Relaxed crystal structures

Hg2Si5O12 (P-4), relaxed in PBE:
{"group": "P-4", "cell": {"a": 9.84, "c": 6.421}, "sites": [["Hg", "2g", 0, 0.5, 0.6188], ["Si", "1a", 0, 0, 0], ["Si", "4h", 0.1833, 0.9435, 0.3815], ["O", "4h", 0.1351, 0.9807, 0.1441], ["O", "4h", 0.1738, 0.0816, 0.5251], ["O", "4h", 0.3368, 0.8834, 0.383]]}

Si3As4O12 (R3), relaxed in PBE:
{"group": "R3", "cell": {"a": 14.695, "c": 7.911}, "sites": [["Si", "9b", 0.301, 0.0322, 0.1667], ["As", "9b", 0.0865, 0.8819, -0.0108], ["As", "3a", 0, 0, 0.7391], ["O", "9b", 0.3504, 0.0203, -0.0115], ["O", "9b", 0.1722, -0.0317, 0.1528], ["O", "9b", 0.1768, 0.8533, 0.8768], ["O", "9b", 0.1008, -0.0131, 0.8497]]}
